Relaxed surfaces of Cu2PAgSe4 (I-4)

Miller indices refer to the conventional cell with roughly a = 5.7 Å, c = 10.7 Å. A slab's termination, or an adsorbate's site, needn't be the most stable one. Unless it was free, the lattice is the bulk crystal's, which may come from another functional.

A (102) slab (6 Ag, 12 Cu, 6 P and 24 Se atoms), relaxed in r2SCAN+rVV10 with the first 16 atoms held:
48
Lattice="5.5477 0 0 0 15.7756 0 0 0 24.5376" pbc="T T F"
Se 4.001 15.732 11.144
Cu 2.774 1.993 11.232
Cu 2.774 5.937 11.232
Se 4.32 7.819 11.169
Ag 2.774 9.881 11.232
Se 4.178 12.042 11.195
P 2.774 13.825 11.232
Se 4.143 3.93 11.422
Se 1.227 5.893 13.116
Se 1.546 13.756 13.14
Ag 0 0.042 13.204
Se 1.404 2.203 13.167
P 0 3.986 13.204
Cu 0 7.93 13.204
Cu 0 11.874 13.204
Se 1.369 9.867 13.394
Se 3.75 3.777 6.926
Se 4.17 11.585 6.971
Se 4.324 0.383 7.267
P 2.597 1.829 7.274
Se 4.34 7.733 7.47
Ag 3.522 13.842 7.859
Cu 3.172 5.743 7.965
Cu 3.18 9.781 7.958
Ag 5.271 3.908 8.973
Cu 5.202 11.816 9.026
Se 1.177 9.846 9.162
Se 1.449 1.939 9.286
Se 1.326 5.97 9.345
P 0.054 7.858 9.285
Cu 0.036 15.748 9.286
Se 1.374 13.702 9.419
Se 3.963 11.879 15.047
Cu 2.832 2.027 15.13
Se 4.209 4.017 15.072
Se 4.041 7.984 15.077
P 2.812 9.915 15.16
Se 4.126 0.032 15.288
Cu 2.636 13.922 15.32
Ag 2.25 5.972 15.592
Cu 0.352 7.989 16.52
Ag 0.485 12.067 16.527
Cu 0.377 4.032 16.691
Se 1.375 1.979 17.026
Se 1.725 9.853 17.075
P 5.465 0.244 17.185
Se 1.376 14.295 17.298
Se 0.725 6.036 17.651
